Relaxed structures: P42/nmc ZrO2(001) on C2/c BiVO4(010)

2 cells of ZrO2(001) on 1 of BiVO4(010), with [1-10] along [001]; the film is strained by +0.6% and +0.5% in the plane and +0.0% along its normal. The learned potential PET-MAD placed the film on the substrate, for up to three pairs of terminations. DFT then relaxed up to 6 Å on each side of the interface, with the rest of the substrate held and the rest of the film rigid, and the same atoms of each slab alone.

The interface (8 Bi, 60 O, 8 V and 14 Zr atoms), relaxed in r2SCAN+rVV10:
90
Lattice="5.1104 0 0 0.0016 5.1177 0 0 0 53.76" pbc="T T F"
O 2.017 1.145 6.668
O 0.517 3.979 6.673
V 1.276 0.001 7.61
Bi 3.841 2.563 7.644
O 5.075 0.831 8.516
O 2.606 4.291 8.496
O 5.09 3.321 9.449
O 2.585 1.801 9.456
V 1.279 2.558 10.351
Bi 3.837 5.117 10.353
O 0.594 1.327 11.297
O 1.96 3.794 11.291
O 3.12 1.288 12.399
O 4.547 3.829 12.399
Bi 1.278 0 13.316
V 3.834 2.559 13.321
O 0 1.835 14.237
O 2.557 3.282 14.237
O 2.556 0.724 15.275
O 0.001 4.394 15.275
V 3.833 0 16.191
Bi 1.278 2.559 16.196
O 4.546 1.271 17.113
O 3.121 3.847 17.113
O 1.991 1.271 18.181
O 0.566 3.847 18.181
V 1.278 0 19.103
Bi 3.834 2.559 19.098
O 0.001 0.724 20.019
O 2.556 4.394 20.019
O 2.555 1.835 21.058
O 0.001 3.282 21.058
Bi 3.833 0 21.979
V 1.278 2.559 21.974
O 0.565 1.288 22.895
O 1.992 3.83 22.895
O 3.092 1.283 23.912
O 4.574 3.864 23.93
V 3.833 2.56 24.823
Bi 1.271 5.109 24.821
O 5.092 1.837 25.718
O 2.588 3.269 25.751
O 2.723 0.721 26.887
O 5.052 4.402 26.878
Bi 1.277 2.536 27.812
V 3.86 5.084 27.867
O 2.93 3.862 28.751
O 4.764 1.115 28.88
O 2.276 1.423 29.56
O 0.266 3.625 29.569
Zr 3.781 2.566 30.455
Zr 1.191 0.027 30.569
O 5.016 1.298 31.54
O 2.578 3.909 31.464
O 2.477 1.31 32.113
O 5.085 3.881 32.112
Zr 1.161 2.528 33.126
Zr 3.727 5.098 33.109
O 5.002 1.27 34.147
O 2.437 3.827 34.12
O 2.442 1.262 34.695
O 4.985 3.828 34.695
Zr 3.717 2.54 35.716
Zr 1.163 5.099 35.716
O 5 1.265 36.748
O 2.445 3.824 36.748
O 2.444 1.263 37.284
O 5 3.822 37.284
Zr 1.163 2.541 38.316
Zr 3.719 5.099 38.316
O 4.997 1.261 39.348
O 2.443 3.82 39.348
O 2.441 1.26 39.884
O 4.997 3.818 39.884
Zr 3.717 2.54 40.915
Zr 1.163 5.099 40.915
O 5.005 1.271 41.914
O 2.45 3.83 41.914
O 2.448 1.264 42.534
O 5.004 3.823 42.534
Zr 1.154 2.531 43.53
Zr 3.71 5.09 43.53
O 5.001 1.242 44.491
O 2.447 3.801 44.491
O 2.45 1.238 45.239
O 5.006 3.796 45.239
Zr 3.726 2.518 46.164
Zr 1.172 5.077 46.164
O 5.004 1.241 47.101
O 2.449 3.8 47.101

The strained slab of P42/nmc ZrO2(001) alone (28 O and 14 Zr atoms), relaxed in r2SCAN+rVV10:
42
Lattice="5.1104 0 0 0.0016 5.1177 0 0 0 30.72" pbc="T T F"
O 2.46 1.265 6.583
O 5.017 3.824 6.583
Zr 3.737 2.543 7.513
Zr 1.183 5.101 7.515
O 5.022 1.273 8.439
O 2.468 3.828 8.44
O 2.462 1.265 9.184
O 5.021 3.829 9.184
Zr 1.163 2.524 10.148
Zr 3.719 5.082 10.152
O 5 1.246 11.144
O 2.444 3.801 11.145
O 2.443 1.241 11.756
O 4.995 3.805 11.755
Zr 3.712 2.529 12.761
Zr 1.157 5.088 12.761
O 4.994 1.254 13.793
O 2.44 3.813 13.793
O 2.438 1.252 14.329
O 4.995 3.811 14.329
Zr 1.157 2.53 15.361
Zr 3.713 5.088 15.361
O 4.992 1.25 16.393
O 2.437 3.809 16.393
O 2.435 1.249 16.928
O 4.991 3.808 16.928
Zr 3.712 2.529 17.96
Zr 1.157 5.088 17.96
O 4.999 1.26 18.959
O 2.445 3.819 18.959
O 2.442 1.253 19.579
O 4.998 3.812 19.579
Zr 1.149 2.521 20.575
Zr 3.704 5.079 20.575
O 4.996 1.231 21.535
O 2.441 3.79 21.535
O 2.444 1.227 22.284
O 5 3.785 22.284
Zr 3.72 2.507 23.208
Zr 1.166 5.066 23.208
O 4.998 1.23 24.146
O 2.444 3.789 24.146

The interface (8 Bi, 60 O, 8 V and 14 Zr atoms), relaxed in r2SCAN+rVV10:
90
Lattice="5.1104 0 0 0.0016 5.1177 0 0 0 53.76" pbc="T T F"
O 2.406 1.825 6.663
O 0.123 3.327 6.692
V 1.275 2.559 7.618
Bi 3.843 5.098 7.649
O 0.452 1.229 8.504
O 2.111 3.873 8.516
O 3.075 1.259 9.461
O 4.592 3.86 9.462
Bi 1.28 0.001 10.364
V 3.83 2.558 10.36
O 5.068 1.871 11.301
O 2.597 3.245 11.306
O 2.556 0.724 12.392
O 0.001 4.394 12.392
V 3.833 0 13.308
Bi 1.278 2.559 13.313
O 4.546 1.271 14.23
O 3.121 3.847 14.23
O 1.991 1.271 15.298
O 0.566 3.847 15.298
V 1.278 0 16.22
Bi 3.834 2.559 16.215
O 0.001 0.724 17.136
O 2.556 4.394 17.136
O 2.555 1.835 18.174
O 0.001 3.282 18.174
Bi 3.833 0 19.096
V 1.278 2.559 19.091
O 0.565 1.288 20.012
O 1.992 3.83 20.012
O 3.12 1.288 21.08
O 4.547 3.829 21.08
Bi 1.278 0 21.997
V 3.834 2.559 22.002
O 0 1.835 22.918
O 2.557 3.282 22.918
O 2.549 0.745 23.923
O 0.022 4.371 23.931
V 3.834 0.001 24.83
Bi 1.275 2.562 24.83
O 3.119 3.867 25.737
O 4.544 1.248 25.75
O 1.998 1.138 26.896
O 0.563 3.933 26.89
Bi 3.825 2.561 27.825
V 1.265 5.107 27.878
O 0.065 0.918 28.801
O 2.431 4.189 28.858
O 2.72 1.553 29.568
O 4.919 3.573 29.572
Zr 3.839 0.025 30.467
Zr 1.293 2.599 30.573
O 0.041 1.257 31.499
O 2.559 3.9 31.529
O 2.57 1.319 32.113
O 0.028 3.85 32.112
Zr 1.281 0.043 33.123
Zr 3.833 2.604 33.117
O 0.004 1.336 34.133
O 2.568 3.874 34.143
O 2.553 1.316 34.697
O 0.017 3.9 34.697
Zr 3.838 0.049 35.719
Zr 1.284 2.607 35.719
O 0.011 1.323 36.751
O 2.567 3.882 36.751
O 2.565 1.325 37.287
O 0.011 3.884 37.287
Zr 1.283 0.048 38.319
Zr 3.839 2.607 38.319
O 0.008 1.327 39.351
O 2.564 3.886 39.351
O 2.562 1.329 39.887
O 0.008 3.888 39.887
Zr 3.838 0.049 40.918
Zr 1.284 2.607 40.918
O 0.015 1.317 41.917
O 2.571 3.876 41.917
O 2.569 1.324 42.537
O 0.015 3.883 42.537
Zr 1.275 0.057 43.533
Zr 3.831 2.616 43.533
O 0.012 1.346 44.494
O 2.568 3.905 44.494
O 2.571 1.351 45.242
O 0.016 3.91 45.242
Zr 3.846 0.07 46.167
Zr 1.292 2.629 46.167
O 0.014 1.347 47.104
O 2.57 3.906 47.104
